Relaxed structures: R-3m YOF(0001) on F-43m BAs(110)

5 cells of YOF(0001) on 4 of BAs(110), with [10-10] along [1-10]; the film is strained by +3.1% and +1.0% in the plane and −1.8% along its normal. The learned potential PET-MAD placed the film on the substrate, for up to three pairs of terminations. DFT then relaxed up to 6 Å on each side of the interface, with the rest of the substrate held and the rest of the film rigid, and the same atoms of each slab alone.

The interface (56 As, 56 B, 30 F, 30 O and 30 Y atoms), relaxed in r2SCAN+rVV10:
202
Lattice="-6.7606 0 0 -3.3803 -9.5609 0 0 0 56" pbc="T T F"
As -6.764 -8.444 7.345
As -3.384 -8.444 7.345
As -6.764 -3.664 7.345
As -3.384 -3.664 7.345
B -8.454 -7.442 7.872
B -5.073 -7.442 7.872
B -5.073 -2.662 7.872
B -1.693 -2.662 7.872
As -8.451 -5.95 9.187
As -5.071 -5.95 9.187
B -6.762 -4.785 9.171
B -3.381 -4.785 9.171
As -5.071 -1.169 9.187
As -1.69 -1.169 9.187
B -3.381 -0.005 9.171
B -0.001 -0.005 9.171
As -6.758 -8.373 10.873
As -3.378 -8.373 10.873
B -8.448 -7.178 10.889
B -5.068 -7.178 10.889
As -6.758 -3.592 10.873
As -3.378 -3.592 10.873
B -5.068 -2.397 10.889
B -1.688 -2.397 10.889
As -8.451 -5.976 12.565
As -5.07 -5.976 12.565
B -6.761 -4.78 12.565
B -3.38 -4.78 12.565
As -5.07 -1.195 12.565
As -1.69 -1.195 12.565
B -3.38 0 12.565
B 0 0 12.565
As -6.761 -8.366 14.255
As -3.38 -8.366 14.255
B -8.451 -7.171 14.255
B -5.07 -7.171 14.255
As -6.761 -3.585 14.255
As -3.38 -3.585 14.255
B -5.07 -2.39 14.255
B -1.69 -2.39 14.255
As -8.451 -5.976 15.945
As -5.07 -5.976 15.945
B -6.761 -4.78 15.945
B -3.38 -4.78 15.945
As -5.07 -1.195 15.945
As -1.69 -1.195 15.945
B -3.38 0 15.945
B 0 0 15.945
As -6.761 -8.366 17.635
As -3.38 -8.366 17.635
B -8.451 -7.171 17.635
B -5.07 -7.171 17.635
As -6.761 -3.585 17.635
As -3.38 -3.585 17.635
B -5.07 -2.39 17.635
B -1.69 -2.39 17.635
As -8.451 -5.976 19.325
As -5.07 -5.976 19.325
B -6.761 -4.78 19.325
B -3.38 -4.78 19.325
As -5.07 -1.195 19.325
As -1.69 -1.195 19.325
B -3.38 0 19.325
B 0 0 19.325
As -6.761 -8.366 21.016
As -3.38 -8.366 21.016
B -8.451 -7.171 21.016
B -5.07 -7.171 21.016
As -6.761 -3.585 21.016
As -3.38 -3.585 21.016
B -5.07 -2.39 21.016
B -1.69 -2.39 21.016
As -8.451 -5.976 22.706
As -5.07 -5.976 22.706
B -6.761 -4.78 22.706
B -3.38 -4.78 22.706
As -5.07 -1.195 22.706
As -1.69 -1.195 22.706
B -3.38 0 22.706
B 0 0 22.706
As -6.761 -8.366 24.396
As -3.38 -8.366 24.396
B -8.451 -7.171 24.396
B -5.07 -7.171 24.396
As -6.761 -3.585 24.396
As -3.38 -3.585 24.396
B -5.07 -2.39 24.396
B -1.69 -2.39 24.396
As -8.458 -5.977 26.093
As -5.065 -5.971 26.088
B -6.761 -4.796 26.072
B -3.38 -4.774 26.087
As -5.071 -1.199 26.095
As -1.69 -1.198 26.087
B -6.762 -0.011 26.069
B -3.38 -0.005 26.07
As -6.76 -8.362 27.735
As -3.392 -8.347 27.775
B -8.445 -7.183 27.773
B -5.089 -7.176 27.761
As -6.761 -3.568 27.772
As -3.376 -3.575 27.78
B -5.064 -2.399 27.788
B -1.692 -2.397 27.769
B -6.757 -5.059 29.108
B -6.772 -0.278 29.119
B -3.374 -4.812 29.402
B -3.352 -0.033 29.351
As -5.04 -1.232 29.541
As -8.468 -6.045 29.553
As -5.048 -6.041 29.552
As -1.711 -1.295 29.556
F -6.685 -8.774 30.557
F -3.389 -4.077 30.715
F -3.336 -8.715 31.631
F -6.744 -3.046 31.685
F -6.697 -6.764 32.112
Y -5.484 -8.566 32.54
Y -8.883 -6.957 32.538
Y -5.671 -4.842 32.538
Y -2.186 -2.962 32.506
Y -5.738 -1.109 32.531
O -4.399 -2.931 33.015
O -7.788 -8.928 33.07
O -4.298 -6.628 33.063
O -8.037 -4.865 33.057
O -1.205 -1.034 33.064
O -5.662 -4.84 34.723
O -5.559 -8.621 34.759
O -8.92 -6.875 34.788
O -2.234 -2.951 34.792
O -5.683 -1.107 34.776
Y -7.828 -8.75 35.29
Y -4.433 -6.757 35.296
Y -7.889 -4.885 35.291
Y -4.478 -2.955 35.273
Y -1.123 -1.05 35.317
F -3.355 -8.71 36.324
F -6.707 -6.77 36.321
F -3.371 -4.887 36.284
F -6.752 -2.984 36.333
F -3.365 -1.039 36.296
F -7.886 -8.703 37.673
F -4.506 -6.791 37.673
F -7.886 -4.879 37.673
F -4.506 -2.967 37.673
F -1.126 -1.054 37.673
Y -3.379 -8.703 38.687
Y -6.759 -6.791 38.687
Y -3.379 -4.879 38.687
Y -6.759 -2.967 38.687
Y -3.379 -1.054 38.687
O -5.625 -8.704 39.215
O -9.005 -6.792 39.215
O -5.625 -4.879 39.215
O -2.245 -2.967 39.215
O -5.625 -1.055 39.215
O -3.383 -8.703 40.935
O -6.764 -6.791 40.935
O -3.383 -4.879 40.935
O -6.764 -2.966 40.935
O -3.383 -1.054 40.935
Y -5.628 -8.703 41.463
Y -9.008 -6.791 41.463
Y -5.628 -4.879 41.463
Y -2.248 -2.966 41.463
Y -5.628 -1.054 41.463
F -7.883 -8.703 42.477
F -4.502 -6.791 42.477
F -7.883 -4.879 42.477
F -4.502 -2.967 42.477
F -1.122 -1.055 42.477
F -5.633 -8.703 43.839
F -9.013 -6.791 43.839
F -5.633 -4.879 43.839
F -2.252 -2.967 43.839
F -5.633 -1.054 43.839
Y -7.901 -8.703 44.865
Y -4.521 -6.79 44.865
Y -7.901 -4.878 44.865
Y -4.521 -2.966 44.865
Y -1.14 -1.054 44.865
O -3.382 -8.703 45.402
O -6.762 -6.791 45.402
O -3.382 -4.879 45.402
O -6.762 -2.967 45.402
O -3.382 -1.055 45.402
O -7.911 -8.703 47.082
O -4.53 -6.791 47.082
O -7.911 -4.879 47.082
O -4.53 -2.967 47.082
O -1.15 -1.054 47.082
Y -3.39 -8.704 47.628
Y -6.771 -6.792 47.628
Y -3.39 -4.88 47.628
Y -6.771 -2.967 47.628
Y -3.39 -1.055 47.628
F -5.669 -8.7 48.646
F -9.049 -6.788 48.646
F -5.669 -4.875 48.646
F -2.289 -2.963 48.646
F -5.669 -1.051 48.646

The strained slab of R-3m YOF(0001) alone (30 F, 30 O and 30 Y atoms), relaxed in r2SCAN+rVV10:
90
Lattice="-6.7606 0 0 -3.3803 -9.5609 0 0 0 30.24" pbc="T T F"
F -3.333 -8.659 6.564
F -6.714 -6.745 6.565
F -3.332 -4.833 6.565
F -6.712 -2.922 6.564
F -3.331 -1.009 6.565
Y -5.615 -8.658 7.585
Y -8.995 -6.746 7.585
Y -5.615 -4.833 7.585
Y -2.235 -2.922 7.586
Y -5.615 -1.009 7.586
O -7.853 -8.658 8.123
O -4.473 -6.745 8.123
O -7.854 -4.833 8.124
O -4.473 -2.921 8.124
O -1.092 -1.009 8.124
O -5.623 -8.658 9.806
O -9.003 -6.745 9.806
O -5.623 -4.833 9.806
O -2.243 -2.921 9.807
O -5.623 -1.009 9.807
Y -7.866 -8.657 10.343
Y -4.486 -6.745 10.343
Y -7.866 -4.833 10.344
Y -4.486 -2.921 10.344
Y -1.105 -1.009 10.344
F -3.371 -8.657 11.359
F -6.751 -6.745 11.359
F -3.371 -4.833 11.359
F -6.751 -2.921 11.359
F -3.371 -1.008 11.359
F -7.897 -8.656 12.731
F -4.517 -6.744 12.731
F -7.897 -4.832 12.731
F -4.517 -2.92 12.731
F -1.137 -1.007 12.731
Y -3.39 -8.656 13.744
Y -6.77 -6.744 13.744
Y -3.39 -4.832 13.744
Y -6.77 -2.92 13.744
Y -3.39 -1.008 13.744
O -5.636 -8.657 14.272
O -9.016 -6.745 14.272
O -5.636 -4.832 14.272
O -2.256 -2.92 14.272
O -5.636 -1.008 14.272
O -3.394 -8.656 15.992
O -6.775 -6.744 15.992
O -3.394 -4.832 15.992
O -6.775 -2.919 15.992
O -3.394 -1.007 15.992
Y -5.639 -8.656 16.52
Y -9.019 -6.744 16.52
Y -5.639 -4.832 16.52
Y -2.259 -2.919 16.52
Y -5.639 -1.007 16.52
F -7.894 -8.656 17.535
F -4.513 -6.744 17.535
F -7.894 -4.832 17.535
F -4.513 -2.92 17.535
F -1.133 -1.008 17.535
F -5.644 -8.656 18.897
F -9.024 -6.744 18.897
F -5.644 -4.832 18.897
F -2.264 -2.92 18.897
F -5.644 -1.007 18.897
Y -7.912 -8.656 19.922
Y -4.532 -6.744 19.922
Y -7.912 -4.831 19.922
Y -4.532 -2.919 19.922
Y -1.151 -1.007 19.922
O -3.393 -8.656 20.46
O -6.773 -6.744 20.46
O -3.393 -4.832 20.46
O -6.773 -2.92 20.46
O -3.393 -1.008 20.46
O -7.922 -8.656 22.14
O -4.542 -6.744 22.14
O -7.922 -4.832 22.14
O -4.542 -2.92 22.14
O -1.161 -1.007 22.14
Y -3.402 -8.657 22.685
Y -6.782 -6.745 22.685
Y -3.402 -4.833 22.685
Y -6.782 -2.92 22.685
Y -3.402 -1.008 22.685
F -5.68 -8.653 23.703
F -9.06 -6.741 23.703
F -5.68 -4.828 23.703
F -2.3 -2.916 23.703
F -5.68 -1.004 23.703
